Relaxed crystal structures

TlHgF3 (Pm-3m), relaxed in HSE06:
{"group": "Pm-3m", "cell": {"a": 4.561}, "sites": [["Tl", "1a", 0, 0, 0], ["Hg", "1b", 0.5, 0.5, 0.5], ["F", "3c", 0, 0.5, 0.5]]}

TlHgF3 (R3c), relaxed in HSE06:
{"group": "R3c", "cell": {"a": 6.43, "c": 15.561}, "sites": [["Tl", "6a", 0, 0, 0.265], ["Hg", "6a", 0, 0, 0.0019], ["F", "18b", 0.444, 0.0169, 0.2398]]}

LuHgF3 (Pm-3m), relaxed in HSE06:
{"group": "Pm-3m", "cell": {"a": 4.41}, "sites": [["Hg", "1a", 0, 0, 0], ["Lu", "1b", 0.5, 0.5, 0.5], ["F", "3c", 0, 0.5, 0.5]]}

PbHgF3 (P-3m1), relaxed in HSE06:
{"group": "P-3m1", "cell": {"a": 4.254, "c": 12.365}, "sites": [["Hg", "2c", 0, 0, 0.1033], ["Pb", "2d", "1/3", "2/3", 0.3591], ["F", "2c", 0, 0, 0.283], ["F", "2d", "1/3", "2/3", 0.1686], ["F", "2d", "1/3", "2/3", 0.581]]}

PbHgF3 (I4/mmm), relaxed in HSE06:
{"group": "I4/mmm", "cell": {"a": 3.886, "c": 23.57}, "sites": [["Hg", "4e", 0, 0, 0.054], ["Pb", "4e", 0, 0, 0.3166], ["F", "4e", 0, 0, 0.147], ["F", "4e", 0, 0, 0.417], ["F", "4d", 0, 0.5, 0.25]]}

PbHgF3 (C2/m), relaxed in HSE06:
{"group": "C2/m", "cell": {"a": 5.759, "b": 5.471, "c": 11.687, "beta": 101.29}, "sites": [["Hg", "4i", 0.1848, 0, 0.0811], ["Pb", "4i", 0.6633, 0, 0.3648], ["F", "4i", 0.238, 0, 0.2918], ["F", "4i", 0.5658, 0, 0.1453], ["F", "4h", 0, 0.2518, 0.5]]}

TlHgF3 (Cmcm), relaxed in HSE06:
{"group": "Cmcm", "cell": {"a": 3.617, "b": 11.931, "c": 8.632}, "sites": [["Tl", "4c", 0, 0.2631, 0.25], ["Hg", "4a", 0, 0, 0], ["F", "4c", 0, 0.9282, 0.25], ["F", "8f", 0, 0.6202, 0.031]]}

PbAuF3 (I4/mmm), relaxed in HSE06:
{"group": "I4/mmm", "cell": {"a": 4.273, "c": 19.638}, "sites": [["Au", "4c", 0, 0.5, 0], ["Pb", "4e", 0, 0, 0.3244], ["F", "8g", 0, 0.5, 0.1036], ["F", "4d", 0, 0.5, 0.25]]}
